Relaxed point defects in Mg3HgO4 (Pmn21)

Each is one defect in a periodic cell, named by the atoms that it adds and removes. Nearby atoms may have rearranged, and its site needn't be the most stable one. Unless it was free, the lattice is the bulk crystal's, which may come from another functional.

O in place of one Hg atom (Hg7Mg24O33, charge -1, atomic moments summing to 0.9 μB), loosely relaxed in r2SCAN:
64
Lattice="6.7101 5.8026 -5.3711 6.7101 -5.8026 -5.3711 -6.7101 5.8026 -5.3711" pbc="T T T"
O 8.577 3.749 -14.159
O 4.829 3.76 -14.16
Hg 6.705 4.791 -13.451
Mg 3.341 4.776 -13.414
O 1.492 2.042 -11.474
O 8.226 2.033 -11.473
O 5.155 2.111 -11.459
O 3.325 4.622 -11.456
O 1.484 7.829 -11.513
O 6.712 4.88 -11.127
Hg 3.348 0.96 -10.763
Mg 6.67 1.057 -10.825
Mg 8.393 3.855 -10.762
Hg 3.332 6.784 -10.759
Hg 10.09 0.979 -10.745
Mg 1.645 3.862 -10.689
Mg 5.011 3.905 -10.731
Mg -0.005 6.797 -10.726
Mg 1.651 9.629 -10.74
O -1.994 3.664 -8.867
O 8.57 -2.051 -8.788
O -0.001 1.164 -8.781
O 6.69 1.245 -8.838
O 1.93 3.698 -8.802
O 4.863 3.806 -8.775
O 8.553 3.791 -8.798
O -0.009 7.154 -8.835
O 3.362 0.9 -8.452
O 10.052 0.904 -8.44
O 3.368 6.731 -8.45
Mg 3.376 -1.036 -8.098
Hg 6.708 -0.918 -8.066
Mg -1.673 1.948 -8.077
Mg 1.677 1.949 -8.074
Mg 5.009 1.966 -8.089
Mg 8.384 1.955 -8.099
Mg -3.317 4.775 -8.053
Mg 3.309 4.787 -8.06
Hg 6.713 4.853 -8.068
Mg 1.669 7.715 -8.065
Mg -1.676 7.725 -8.049
O -0.479 5.191 -6.685
O 5.226 -3.775 -6.143
O 3.371 -1.24 -6.139
O -1.491 2.023 -6.116
O 1.55 1.971 -6.102
O 5.208 2.025 -6.131
O -3.403 4.586 -6.09
O 3.414 4.604 -6.097
O 6.705 -0.927 -5.808
O 6.717 4.876 -5.747
Mg -1.677 3.86 -5.472
Mg 6.712 -4.788 -5.372
Mg 5.063 -1.96 -5.37
Hg 3.419 0.882 -5.374
Mg 0.013 1.015 -5.384
Mg 1.836 3.74 -5.373
Mg 5.07 3.833 -5.37
O 0.179 4.828 -5.397
O -1.836 3.772 -3.492
O 0.009 1.212 -3.424
O 3.343 0.916 -3.067
Mg 1.682 1.947 -2.681
Mg -1.678 1.965 -2.728

Mg in place of one O atom (Hg8Mg25O31, charge +2), loosely relaxed in r2SCAN:
64
Lattice="6.7101 5.8026 -5.3711 6.7101 -5.8026 -5.3711 -6.7101 5.8026 -5.3711" pbc="T T T"
O 8.598 3.809 -14.14
O 4.859 3.873 -14.128
Hg 6.759 4.851 -13.375
Mg 3.381 4.782 -13.262
O 5.354 2.034 -11.525
O 8.268 2.011 -11.473
O 1.482 7.841 -11.498
O 3.374 4.611 -11.312
O 1.619 1.973 -11.119
O 6.695 4.81 -11.081
Hg 3.751 0.66 -11.024
Mg 6.806 0.917 -10.793
Mg 8.413 3.858 -10.761
Hg 10.086 0.979 -10.724
Mg 5.059 3.786 -10.681
Mg 1.632 3.935 -10.691
Hg 3.226 6.771 -10.691
Mg 1.675 9.646 -10.718
Mg 1.962 1.789 -9.116
O 0.048 7.221 -8.852
O 4.878 -2.124 -8.773
O 6.73 1.121 -8.824
O 8.552 3.717 -8.808
O 3.517 0.81 -8.664
O 0.084 1.328 -8.682
O -1.781 3.695 -8.72
O 4.805 3.711 -8.742
O 1.695 3.695 -8.622
O 8.563 -2.069 -8.5
O 10.025 0.872 -8.376
Hg -0.354 5.248 -8.365
O 3.378 6.681 -8.443
Mg -1.764 1.825 -8.06
Mg 5.045 1.886 -8.059
Mg 8.373 1.917 -8.084
Mg -1.718 7.849 -8.109
Mg 3.41 -1.031 -8.019
Hg 6.629 -0.971 -8.001
Mg 3.299 4.719 -7.992
Hg 6.689 4.694 -7.999
Mg 1.756 7.803 -8.044
Mg 0.462 2.893 -7.221
O -1.084 2.043 -6.191
O 3.346 -1.079 -6.054
O 5.061 2.012 -6.098
O -3.301 4.355 -6.14
O 5.206 -3.722 -6.036
O 3.382 4.636 -6.022
O 0.173 4.628 -5.911
Hg 2.709 1.339 -5.769
O 6.688 -0.875 -5.673
O 6.718 4.877 -5.696
Mg 6.619 1.092 -5.451
Mg 4.983 -1.891 -5.367
Mg 5.049 3.83 -5.352
Mg 6.641 -4.805 -5.344
Mg -1.602 3.746 -5.339
Mg 0.013 0.83 -5.116
Mg 1.862 3.998 -5.032
O 0.049 1.146 -3.203
O 3.397 0.891 -2.881
Mg 3.326 -1.067 -2.732
Mg -1.669 1.895 -2.609
Mg 1.74 1.876 -2.452

Mg in place of one O atom (Hg8Mg25O31, charge +4), loosely relaxed in r2SCAN:
64
Lattice="6.7101 5.8026 -5.3711 6.7101 -5.8026 -5.3711 -6.7101 5.8026 -5.3711" pbc="T T T"
O 8.606 3.817 -14.131
O 4.84 3.916 -14.131
Hg 6.772 4.848 -13.41
Mg 3.326 4.774 -13.29
O 5.281 2.048 -11.511
O 8.236 1.984 -11.479
O 1.566 7.877 -11.546
O 3.346 4.623 -11.34
O 1.638 1.964 -11.123
O 6.697 4.805 -11.106
Hg 3.733 0.679 -10.943
Mg 6.745 0.94 -10.806
Hg 10.069 0.946 -10.783
Mg -0.037 0.961 -10.705
Mg 5.027 3.812 -10.695
Mg 8.366 3.809 -10.748
Mg 1.623 3.934 -10.682
Mg 1.674 9.657 -10.705
Hg 3.195 6.749 -10.649
Mg 1.939 1.812 -9.061
O 0.049 7.339 -8.897
O 4.884 -2.132 -8.751
O 6.711 1.12 -8.832
O 4.802 3.743 -8.76
O 8.588 3.731 -8.813
O 0.064 1.327 -8.688
O 8.535 -2.103 -8.58
O -1.656 3.687 -8.621
O 1.647 3.718 -8.635
O 3.478 0.832 -8.548
O 9.981 0.844 -8.452
Hg -0.432 5.421 -8.445
O 3.385 6.676 -8.431
Mg -1.796 1.711 -8.06
Mg 5.036 1.92 -8.1
Mg 8.374 1.917 -8.132
Mg -1.705 7.938 -8.072
Mg 3.415 -1.041 -8.024
Hg 6.615 -0.961 -7.992
Mg -3.359 4.686 -8.039
Mg 3.267 4.703 -8.005
Hg 6.702 4.675 -7.991
Mg 1.777 7.819 -8.037
Mg 0.178 3.091 -7.43
O -1.09 2.07 -6.213
O 5.164 2.078 -6.128
O -3.309 4.425 -6.094
O 5.221 -3.795 -6.027
O 3.376 -1.228 -6.031
O 3.321 4.547 -6.045
O 0.081 4.689 -5.97
O 6.665 -0.85 -5.663
O 6.721 4.859 -5.708
Mg 6.742 1.137 -5.499
Mg 5.059 -2.014 -5.32
Hg 3.626 0.814 -5.29
Mg -1.621 3.754 -5.314
Mg 5.03 3.891 -5.343
Mg -0.231 0.771 -5.097
Mg 1.74 4.228 -5.042
O 0.059 1.14 -3.245
O 3.409 0.891 -3.019
Mg -1.654 1.884 -2.598
Mg 1.71 1.881 -2.459

Mg in place of one O atom (Hg8Mg25O31, charge +3, atomic moments summing to 0.6 μB), loosely relaxed in r2SCAN:
64
Lattice="6.7101 5.8026 -5.3711 6.7101 -5.8026 -5.3711 -6.7101 5.8026 -5.3711" pbc="T T T"
O 8.614 3.822 -14.131
O 4.847 3.909 -14.135
Hg 6.769 4.836 -13.394
Mg 3.341 4.775 -13.283
O 5.317 2.039 -11.53
O 8.254 1.994 -11.474
O 1.527 7.857 -11.518
O 3.366 4.614 -11.333
O 1.636 1.959 -11.117
O 6.71 4.805 -11.094
Hg 3.747 0.675 -10.969
Mg 6.778 0.922 -10.798
Hg 10.078 0.945 -10.763
Mg 5.051 3.803 -10.689
Mg 8.405 3.828 -10.75
Mg 1.637 3.93 -10.687
Hg 3.222 6.757 -10.671
Mg 1.681 9.652 -10.711
Mg 1.945 1.796 -9.069
O 0.056 7.315 -8.881
O 4.884 -2.128 -8.751
O 6.711 1.125 -8.824
O 4.806 3.723 -8.751
O 8.584 3.72 -8.806
O 0.066 1.321 -8.687
O 3.497 0.817 -8.609
O -1.66 3.681 -8.627
O 1.669 3.705 -8.634
O 8.541 -2.094 -8.544
O 9.988 0.853 -8.422
Hg -0.415 5.396 -8.431
O 3.383 6.677 -8.435
Mg -1.789 1.731 -8.052
Mg 5.032 1.903 -8.065
Mg 8.368 1.917 -8.105
Mg -1.718 7.91 -8.103
Mg 3.421 -1.034 -7.999
Hg 6.626 -0.963 -7.996
Mg 3.281 4.708 -8.004
Hg 6.698 4.682 -8.005
Mg 1.778 7.818 -8.038
Mg 0.237 3.053 -7.391
O -1.084 2.051 -6.198
O 5.097 2.026 -6.097
O -3.299 4.403 -6.12
O 5.213 -3.759 -6.023
O 3.383 -1.148 -6.016
O 3.348 4.58 -6.04
O 0.12 4.654 -5.948
O 6.691 -0.865 -5.665
O 6.721 4.861 -5.709
Hg 3.041 1.122 -5.47
Mg 6.675 1.115 -5.483
Mg 5.04 3.853 -5.354
Mg 6.659 -4.831 -5.339
Mg 5.038 -1.951 -5.332
Mg -1.615 3.746 -5.315
Mg -0.047 0.812 -5.121
Mg 1.792 4.067 -5.057
O 0.057 1.137 -3.223
O 3.408 0.891 -2.994
Mg 3.353 -1.093 -2.704
Mg -1.657 1.885 -2.602
Mg 1.727 1.871 -2.453

Hg in place of one O atom (Hg9Mg24O31, charge +2), loosely relaxed in r2SCAN:
64
Lattice="6.7101 5.8026 -5.3711 6.7101 -5.8026 -5.3711 -6.7101 5.8026 -5.3711" pbc="T T T"
O 4.852 3.798 -14.155
O 8.556 3.779 -14.139
Hg 6.711 4.828 -13.411
Mg 3.408 4.808 -13.338
O 8.239 2.039 -11.491
O 5.249 2.072 -11.526
O 1.459 7.844 -11.476
O 3.391 4.656 -11.401
O 1.605 1.992 -11.227
O 6.673 4.805 -11.089
Hg 3.75 0.652 -11.008
Mg 8.386 3.856 -10.772
Mg 1.65 3.988 -10.844
Hg 10.064 1.038 -10.7
Mg 6.74 1.071 -10.744
Mg 5.003 3.813 -10.698
Hg 3.27 6.82 -10.727
Mg 1.633 9.64 -10.712
Mg 1.922 1.851 -9.252
O 4.836 -2.077 -8.794
O 0.082 1.227 -8.802
O 6.722 1.229 -8.785
O 8.571 3.734 -8.825
O -1.814 3.758 -8.761
O 1.85 3.761 -8.841
O 0.008 7.014 -8.783
O 3.455 0.861 -8.65
O 4.834 3.751 -8.747
O 8.544 -2.011 -8.569
O 10.09 0.923 -8.405
O 3.366 6.715 -8.444
Mg 3.355 -1.011 -8.057
Mg -1.657 1.928 -8.075
Mg 8.409 1.936 -8.054
Hg 0 4.887 -8.079
Mg -1.675 7.777 -8.117
Mg 1.694 7.751 -8.068
Hg 6.568 -0.895 -8.045
Mg 5.013 1.924 -8.048
Hg 6.737 4.666 -7.993
Mg 3.333 4.775 -8.029
Hg 1.186 2.183 -6.726
O 5.182 -3.706 -6.052
O 3.347 -1.131 -6.078
O -1.377 1.966 -6.09
O 5.125 2.026 -6.076
O -3.364 4.417 -6.146
O 3.327 4.646 -6.049
O 6.675 -0.88 -5.759
O -0.001 4.902 -5.71
O 6.685 4.865 -5.727
Mg 6.628 -4.814 -5.453
Hg 3.221 1.03 -5.359
Mg 6.66 1.041 -5.37
Mg -1.636 3.779 -5.363
Mg 5.005 3.86 -5.366
Mg 5.024 -1.892 -5.346
Mg 1.726 4.233 -5.064
Mg -0.308 0.752 -5.021
O -0.001 1.167 -3.183
O 3.342 0.914 -3.043
Mg 3.35 -1.063 -2.741
Mg -1.724 1.959 -2.607
Mg 1.697 1.942 -2.519

Hg in place of one O atom (Hg9Mg24O31, charge +4), loosely relaxed in r2SCAN:
64
Lattice="6.7101 5.8026 -5.3711 6.7101 -5.8026 -5.3711 -6.7101 5.8026 -5.3711" pbc="T T T"
O 8.576 3.759 -14.144
O 4.823 3.865 -14.147
Hg 6.745 4.819 -13.436
Mg 3.389 4.807 -13.263
O 8.255 1.995 -11.46
O 5.263 2.091 -11.507
O 1.53 7.863 -11.519
O 3.368 4.642 -11.323
O 1.626 1.935 -11.197
O 6.693 4.808 -11.123
Hg 3.767 0.667 -10.996
Mg 8.362 3.82 -10.766
Mg 1.626 3.902 -10.799
Hg 10.091 0.988 -10.726
Mg 6.733 1.06 -10.729
Mg 5.027 3.834 -10.672
Mg 1.649 9.646 -10.708
Hg 3.127 6.734 -10.622
Mg 1.91 1.708 -9.182
O 0.037 1.171 -8.858
O 4.855 -2.127 -8.758
O 6.722 1.181 -8.763
O 1.867 3.66 -8.758
O 8.553 3.724 -8.835
O 0.042 7.189 -8.831
O -1.845 3.692 -8.749
O 4.844 3.745 -8.742
O 3.476 0.813 -8.593
O 8.533 -2.023 -8.477
O 10.063 0.889 -8.406
Hg -0.516 5.266 -8.405
O 3.397 6.677 -8.429
Mg 3.369 -1.055 -8.063
Mg -1.68 1.815 -8.108
Mg 5.011 1.92 -8.075
Mg 8.411 1.926 -8.097
Mg -1.694 7.901 -8.077
Hg 6.539 -0.911 -7.992
Mg 3.355 4.734 -7.995
Hg 6.724 4.67 -7.994
Mg 1.758 7.771 -8.018
Hg 0.708 3.002 -7.129
O -1.033 2.102 -6.178
O 5.201 -3.786 -6.081
O 3.337 -1.208 -6.083
O 5.14 2.057 -6.1
O -3.335 4.42 -6.111
O 3.26 4.559 -6.034
O 6.658 -0.877 -5.662
O 6.685 4.813 -5.742
O 0.011 4.894 -5.699
Mg 6.647 -4.878 -5.464
Mg 6.713 1.102 -5.456
Mg 5.017 -2.004 -5.386
Hg 3.567 0.809 -5.307
Mg -1.628 3.81 -5.305
Mg 4.984 3.874 -5.35
Mg -0.189 0.757 -5.084
Mg 1.723 4.382 -4.91
O 0.068 1.156 -3.248
O 3.392 0.899 -3.036
Mg 3.283 -1.099 -2.69
Mg -1.659 1.896 -2.636
Mg 1.72 1.915 -2.495

Hg in place of one O atom (Hg9Mg24O31, charge +3, atomic moments summing to 0.8 μB), relaxed in r2SCAN:
64
Lattice="6.7101 5.8026 -5.3711 6.7101 -5.8026 -5.3711 -6.7101 5.8026 -5.3711" pbc="T T T"
O 4.834 3.811 -14.152
O 8.556 3.776 -14.141
Hg 6.707 4.816 -13.427
Mg 3.408 4.81 -13.298
O 8.245 2.019 -11.489
O 5.235 2.078 -11.521
O 1.478 7.845 -11.484
O 3.383 4.664 -11.356
O 1.617 1.978 -11.226
Hg 3.763 0.64 -11.072
O 6.68 4.798 -11.105
Mg 8.38 3.841 -10.778
Mg 1.639 3.964 -10.824
Hg 10.072 1.037 -10.698
Mg 6.736 1.068 -10.743
Mg 5.009 3.823 -10.681
Hg 3.253 6.815 -10.708
Mg 1.623 9.64 -10.709
Mg 1.936 1.807 -9.268
O 4.84 -2.093 -8.797
O 0.099 1.218 -8.8
O 6.729 1.205 -8.786
O -1.822 3.749 -8.758
O 1.821 3.711 -8.771
O 8.56 3.724 -8.834
O 0.012 7.051 -8.793
O 4.834 3.747 -8.738
O 3.469 0.847 -8.646
O 8.535 -1.995 -8.522
O 3.374 6.704 -8.451
O 10.099 0.917 -8.398
Mg 3.357 -1.033 -8.064
Mg -1.646 1.916 -8.096
Mg 5.031 1.924 -8.054
Mg 8.412 1.927 -8.063
Hg -0.075 4.961 -8.118
Mg -1.68 7.799 -8.129
Mg 1.705 7.755 -8.064
Hg 6.538 -0.901 -8.009
Hg 6.741 4.665 -7.986
Mg 3.332 4.761 -8.023
Hg 1.129 2.346 -6.796
O 5.18 -3.715 -6.05
O 3.34 -1.132 -6.081
O -1.257 1.996 -6.119
O 5.119 2.027 -6.078
O -3.367 4.42 -6.141
O 3.295 4.619 -6.045
O 6.676 -0.879 -5.726
O 0.009 4.894 -5.733
O 6.674 4.859 -5.726
Mg 6.63 -4.822 -5.456
Hg 3.243 1.008 -5.406
Mg 6.668 1.052 -5.38
Mg -1.623 3.788 -5.359
Mg 4.993 3.862 -5.362
Mg 5.021 -1.9 -5.344
Mg -0.272 0.735 -5.024
Mg 1.72 4.321 -4.988
O 0.011 1.162 -3.19
O 3.333 0.918 -3.066
Mg 3.331 -1.076 -2.754
Mg -1.712 1.944 -2.61
Mg 1.691 1.948 -2.517

One O vacancy (Hg20Mg60O79, charge +2), relaxed in r2SCAN:
159
Lattice="-13.4201 0 0 -6.7101 -5.8026 10.7422 -6.7101 11.6051 5.3711" pbc="T T T"
O -13.434 1.171 1.933
Mg -11.661 1.924 1.876
O -11.57 3.839 1.916
O -6.703 1.21 1.972
O -15.265 3.757 1.955
O -8.568 3.774 1.964
O -4.85 3.771 1.965
O -10.055 0.919 2.271
O -3.338 0.914 2.329
Hg -13.42 -1 2.624
Hg -13.448 4.867 2.638
Mg -10.066 -1.015 2.663
Hg -6.697 -0.954 2.679
Mg -3.359 -1.027 2.705
Mg -15.084 1.943 2.676
Mg -8.395 1.954 2.662
Mg -5.01 1.952 2.671
Mg -10.062 4.795 2.697
Hg -6.702 4.843 2.681
Mg -3.345 4.779 2.696
O -10.076 -1.217 4.638
O -14.831 2.042 4.631
O -8.212 2.043 4.634
O -5.189 2.049 4.63
O -14.94 7.84 4.646
O -8.196 7.829 4.65
O -3.354 -1.202 4.68
O -16.753 4.577 4.657
O -10.069 4.588 4.656
O -18.621 7.81 4.657
O -11.922 7.83 4.655
O -13.43 -0.994 4.963
O -6.713 -0.915 5.014
O -13.432 4.915 4.977
O -6.71 4.869 4.995
O -13.426 10.694 5.003
O -6.719 10.656 4.991
Hg -16.807 0.967 5.346
Mg -15.106 -2.016 5.353
Mg -11.758 -1.987 5.367
Mg -8.358 -1.993 5.359
Mg -5.04 -1.954 5.421
Mg -6.668 1.028 5.365
Mg -15.07 3.855 5.376
Mg -8.379 3.872 5.385
Mg -5.03 3.867 5.37
Hg -16.775 6.742 5.374
Mg -6.701 6.802 5.385
Mg -13.451 6.856 5.381
Hg -10.041 6.853 5.384
Mg -18.479 9.624 5.372
Mg -15.076 9.638 5.388
Mg -8.386 9.644 5.38
Mg -11.758 9.66 5.38
Mg -13.728 0.791 5.528
Hg -9.773 0.785 5.455
Mg -11.723 4.265 5.535
O -15.257 -2.022 7.31
O -11.563 -2.033 7.319
O -8.576 -2.02 7.311
O -6.712 1.224 7.322
O -18.267 3.763 7.324
O -15.248 3.764 7.332
O -8.569 3.771 7.337
O -20.131 6.998 7.345
O -13.408 7.003 7.345
O -8.577 9.545 7.345
O -18.269 9.558 7.33
O -11.569 9.564 7.34
O -18.274 -2.048 7.399
O -13.403 1.193 7.357
O -11.58 3.773 7.369
O -15.261 9.567 7.351
O -16.748 0.936 7.641
O -10.076 0.932 7.647
O -16.76 6.713 7.687
O -10.08 6.7 7.673
Mg -15.077 -3.84 8.037
Mg -8.403 -3.843 8.048
Mg -16.75 -0.998 8.048
Hg -6.73 -0.939 8.023
Mg -11.717 -3.862 8.053
Hg -13.402 -1.037 8.123
Mg -10.074 -1.027 8.078
Mg -18.434 1.949 8.052
Mg -15.095 1.961 8.089
Mg -11.742 1.956 8.089
Mg -8.379 1.971 8.077
Hg -20.114 4.834 8.056
Mg -16.768 4.775 8.059
Mg -10.05 4.778 8.113
Hg -13.482 4.885 8.14
Mg -18.437 7.73 8.051
Mg -15.098 7.741 8.073
Mg -11.733 7.749 8.082
Mg -8.4 7.718 8.065
Mg -18.429 -3.844 8.203
O -11.886 -3.757 10.014
O -14.859 -3.713 10.003
O -8.227 -3.749 10.002
O -16.741 -1.165 10.005
O -10.065 -1.189 10.025
O -18.621 2.026 10.007
O -14.905 2.038 10.033
O -11.904 2.034 10.031
O -8.222 2.04 10.021
O -16.762 4.573 10.021
O -21.649 7.78 10.025
O -18.62 7.814 10.009
O -14.906 7.801 10.037
O -11.911 7.84 10.047
O -10.064 4.601 10.066
O -18.561 -3.786 10.274
O -20.149 -0.897 10.337
O -13.404 -0.909 10.38
O -20.12 4.862 10.365
O -13.408 4.886 10.415
Hg -16.543 -4.969 10.587
Hg -10.062 -4.859 10.745
Mg -20.2 -4.828 10.693
Mg -8.384 -1.936 10.737
Mg -18.448 -1.829 10.685
Mg -20.134 1.036 10.745
Mg -18.451 3.845 10.743
Hg -16.778 6.724 10.733
Mg -20.119 6.794 10.744
Mg -13.376 -4.774 10.75
Mg -15.084 -1.91 10.759
Mg -11.734 -1.942 10.756
Hg -16.769 0.998 10.764
Mg -13.405 1.026 10.769
Hg -10.058 0.962 10.77
Mg -11.742 3.844 10.772
Mg -21.791 3.856 10.757
Mg -15.086 3.852 10.767
Mg -13.396 6.826 10.817
Hg -10.092 6.753 10.793
O -20.123 1.22 12.71
O -13.411 1.202 12.725
O -21.968 3.775 12.712
O -18.271 3.769 12.704
O -15.272 3.765 12.719
O -11.565 3.753 12.724
O -20.114 7.012 12.705
O -13.383 7.029 12.794
O -16.764 6.719 13.046
O -16.769 0.93 13.067
O -10.054 0.916 13.064
O -23.481 6.732 13.134
Mg -15.093 1.944 13.432
Mg -11.727 1.932 13.446
Mg -21.813 1.956 13.433
Mg -18.44 1.954 13.435
Mg -23.481 4.766 13.426
Hg -20.114 4.846 13.421
Mg -16.773 4.784 13.443
Hg -13.419 4.826 13.409
O -23.494 4.538 15.399
O -16.778 4.589 15.41

One Mg vacancy (Hg20Mg59O80, charge -2), relaxed in r2SCAN:
159
Lattice="-13.4201 0 0 -6.7101 -5.8026 10.7422 -6.7101 11.6051 5.3711" pbc="T T T"
O -13.428 1.195 1.875
O -8.543 3.733 1.895
O -11.558 3.762 1.875
O -4.845 3.768 1.94
O -6.689 1.214 1.96
O -15.213 3.769 1.975
O -10.03 0.925 2.216
O -3.346 0.922 2.303
Mg -11.72 1.916 2.592
Mg -10.033 4.765 2.638
Mg -10.078 -0.987 2.701
Hg -6.717 -0.96 2.656
Mg -3.336 -1.014 2.678
Hg -13.396 -0.914 2.698
Mg -8.385 1.941 2.68
Mg -15.08 1.955 2.659
Mg -5.008 1.956 2.682
Hg -6.72 4.794 2.712
Mg -3.309 4.76 2.678
Hg -13.145 4.668 3.011
O -11.977 1.786 4.472
O -9.834 4.633 4.532
O -10.06 -1.172 4.645
O -3.358 -1.23 4.639
O -14.957 1.998 4.633
O -8.193 2.01 4.641
O -5.215 2.008 4.642
O -16.868 4.561 4.635
O -18.623 7.834 4.594
O -14.97 7.942 4.639
O -11.902 7.878 4.648
O -8.255 7.829 4.665
O -13.858 5.119 4.929
O -13.445 -0.954 5.003
O -6.706 -0.933 4.975
O -6.682 4.875 5.014
O -13.412 10.705 5
Mg -11.728 -1.92 5.35
Mg -8.4 -1.932 5.336
Hg -10.176 6.571 5.33
Hg -16.746 6.724 5.284
Mg -6.723 6.828 5.333
Mg -13.465 6.941 5.35
Mg -8.374 9.649 5.345
Mg -18.474 9.652 5.325
Mg -15.127 9.73 5.348
Mg -15.094 -1.977 5.351
Mg -5.049 -1.958 5.351
Hg -16.79 0.93 5.358
Mg -13.441 1.003 5.377
Mg -6.716 0.993 5.372
Hg -10.173 1.169 5.37
Mg -15.197 3.814 5.35
Mg -8.34 3.833 5.385
Mg -5.069 3.822 5.393
Mg -11.73 9.682 5.369
O -15.272 -2.056 7.311
O -18.275 -2.041 7.305
O -11.556 -2.039 7.316
O -8.556 -2.047 7.294
O -13.413 1.193 7.341
O -6.7 1.203 7.328
O -15.312 3.743 7.312
O -18.286 3.753 7.35
O -8.551 3.763 7.345
O -20.114 7.021 7.309
O -13.436 7.069 7.314
O -18.276 9.592 7.292
O -15.292 9.604 7.312
O -11.558 9.587 7.328
O -8.536 9.599 7.315
O -16.778 6.723 7.646
O -16.769 0.909 7.676
O -10.035 0.912 7.682
O -10.059 6.744 7.676
Hg -13.399 4.852 7.779
Mg -18.443 -3.872 8.009
Mg -15.095 -3.88 8.023
Mg -11.718 -3.86 8.037
Mg -8.385 -3.862 8.021
Mg -16.771 -1.033 8.035
Hg -13.415 -0.977 8.032
Mg -10.043 -1.026 8.042
Hg -6.724 -0.968 8.031
Hg -20.129 4.874 8.042
Mg -18.432 7.77 8.022
Mg -15.127 7.772 8.028
Mg -11.731 7.753 8.033
Mg -8.387 7.766 8.009
Mg -18.442 1.933 8.067
Mg -15.094 1.943 8.055
Mg -11.733 1.872 8.136
Mg -8.381 1.943 8.07
O -11.601 3.781 8.146
Mg -16.778 4.789 8.052
Mg -10.003 4.819 8.13
O -18.629 -3.77 9.964
O -14.904 -3.789 9.972
O -11.902 -3.768 9.996
O -8.204 -3.757 9.976
O -16.768 -1.226 9.99
O -10.032 -1.24 10.006
O -18.614 2.012 10.023
O -14.898 2.01 10.008
O -8.154 2.019 10.025
O -16.754 4.582 10.014
O -21.609 7.829 9.976
O -14.925 7.849 9.987
O -11.929 7.841 9.992
O -18.608 7.854 9.989
O -11.881 1.855 10.108
O -9.902 4.654 10.106
O -13.423 -0.961 10.342
O -20.12 -0.928 10.314
O -13.435 4.882 10.337
Mg -11.723 3.829 10.425
O -20.061 4.882 10.359
Hg -16.777 -4.858 10.669
Mg -20.131 -4.808 10.666
Mg -13.403 -4.768 10.74
Hg -10.034 -4.819 10.732
Mg -15.086 -1.979 10.696
Mg -18.469 -1.95 10.675
Mg -11.729 -1.946 10.726
Hg -16.752 0.947 10.729
Mg -18.421 3.832 10.743
Mg -15.049 3.846 10.722
Mg -20.105 6.825 10.718
Hg -16.763 6.754 10.699
Mg -13.43 6.791 10.704
Hg -10.077 6.788 10.705
Mg -8.347 -1.952 10.776
Hg -9.979 0.924 10.762
Mg -20.097 0.981 10.804
Mg -13.438 0.962 10.792
Mg -21.705 3.835 10.772
O -11.534 3.722 12.53
O -20.097 1.158 12.743
O -13.447 1.159 12.746
O -21.925 3.744 12.715
O -15.269 3.743 12.69
O -18.254 3.763 12.703
O -20.11 7.004 12.683
O -13.419 7.003 12.676
O -16.779 0.911 13.004
O -23.477 6.712 13.029
O -16.766 6.716 13.022
O -10.04 0.904 13.07
Mg -23.488 4.749 13.328
Hg -13.336 4.782 13.288
Mg -21.769 1.908 13.434
Mg -18.443 1.933 13.427
Mg -11.727 1.937 13.358
Hg -20.1 4.838 13.426
Mg -16.747 4.779 13.423
Mg -15.122 1.932 13.459
O -23.52 4.604 15.312
O -16.766 4.626 15.39
O -13.424 4.869 15.649
